Relaxed structures: La0.5Y0.5Al0.5In0.5O3/SrZr0.25Ti0.75O3 on NdGaO3(001)

Each layer is strained to the substrate's lattice, and an alloy is one ordered cell. In a superlattice, the layers' middles were held while the interfaces relaxed.

A superlattice of the two layers (Al5In6La5O72Sr13Ti10Y6Zr3), relaxed in r2SCAN:
120
Lattice="5.47 0 0 0 5.47 0 -0.4022 0.1364 48.1649" pbc="T T T"
In 5.455 5.405 0
O 3.766 1.183 0.307
O 4.301 3.724 0.452
O 2.118 2.822 1.934
Y 5.372 2.442 2.021
La 2.739 5.263 1.984
O 0.397 0.225 2.131
O 4.432 3.894 3.534
O 3.896 1.077 3.617
Al 5.4 0.015 3.984
In 2.692 2.764 4.015
O 0.927 1.609 4.423
O 1.452 4.438 4.355
O 4.912 5.267 5.846
Y 0.007 3.041 5.926
La 2.584 0.257 5.98
O 3.261 2.691 6.105
O 1.073 1.735 7.466
O 1.539 4.285 7.535
In 5.324 0.049 7.956
Al 2.589 2.784 7.956
O 3.639 1.284 8.378
O 4.105 3.833 8.447
O 1.929 2.877 9.824
La 2.597 5.311 9.939
Y 5.184 2.527 9.984
O 0.268 0.299 10.069
O 4.266 3.955 11.491
O 3.739 1.129 11.571
Al 5.251 0.074 11.934
In 2.516 2.809 11.934
O 1.292 4.489 12.298
O 0.765 1.663 12.378
O 4.763 5.319 13.8
La 2.434 0.307 13.93
Y 5.317 3.092 13.885
O 3.102 2.741 14.045
O 0.924 1.776 15.411
O 1.383 4.332 15.489
In 5.167 0.097 15.915
Al 2.432 2.83 15.915
O 3.483 1.331 16.349
O 3.94 3.884 16.431
O 1.758 2.912 17.769
La 2.432 5.355 17.913
O 0.095 0.337 18.028
Y 5.01 2.571 17.973
O 4.077 3.998 19.519
O 3.574 1.176 19.553
Al 5.103 0.127 19.897
In 2.309 2.833 19.871
O 1.081 4.49 20.242
O 0.562 1.724 20.3
Y 5.104 3.163 21.751
O 4.729 5.412 21.833
Sr 2.288 0.331 21.858
O 2.866 2.87 21.986
O 0.685 1.915 23.471
O 1.262 4.48 23.758
Zr 5.048 0.227 23.859
Ti 2.407 2.93 23.88
O 3.309 1.255 24.113
O 3.967 3.933 24.105
Sr 2.337 0.106 26.038
O 5.237 0.226 25.972
O 2.177 2.88 25.954
Sr 5.082 2.89 26.03
Ti 5.08 0.149 27.935
O 3.787 1.591 27.892
Ti 2.319 2.868 27.936
O 3.639 4.319 27.861
O 1.065 1.422 28.026
O 0.884 4.162 27.996
Sr 2.341 0.13 29.895
O 5.022 0.139 29.896
O 2.375 2.891 29.946
Sr 5.061 2.874 29.892
Zr 5.068 0.136 31.99
O 3.341 1.24 31.989
O 0.702 1.862 31.99
Ti 2.333 2.871 31.99
O 3.964 3.88 31.99
O 1.324 4.502 31.99
O 2.333 2.871 34.035
Sr 2.333 0.136 34.088
O 5.068 0.136 34.078
Sr 5.068 2.871 34.088
Ti 5.068 0.136 36.033
O 1.078 1.392 36.033
O 3.812 1.616 36.034
Ti 2.333 2.871 36.033
O 0.853 4.126 36.033
O 3.588 4.351 36.033
Sr 2.333 0.136 37.979
O 5.068 0.136 37.988
O 2.333 2.871 38.031
Sr 5.068 2.871 37.979
O 0.693 1.87 40.042
Ti 2.314 2.874 40.046
O 1.324 4.508 40.042
Zr 5.065 0.136 40.086
O 3.342 1.252 40.093
O 3.949 3.888 40.095
O 2.241 2.868 42.113
O -0.33 0.134 42.153
Sr 2.317 0.142 42.163
Sr 5.06 2.873 42.167
O 3.747 1.576 44.013
O 3.612 4.302 44.003
Ti 5.044 0.146 44.144
Ti 2.332 2.887 44.062
O 1.003 1.46 44.195
O 0.9 4.183 44.189
Sr 2.311 0.184 46.005
Sr 5.045 2.891 46.024
O 4.853 5.563 46.028
O 2.515 2.84 46.127
O 1.384 4.53 47.925
O 0.665 1.875 47.958
Ti 2.229 2.849 48.083
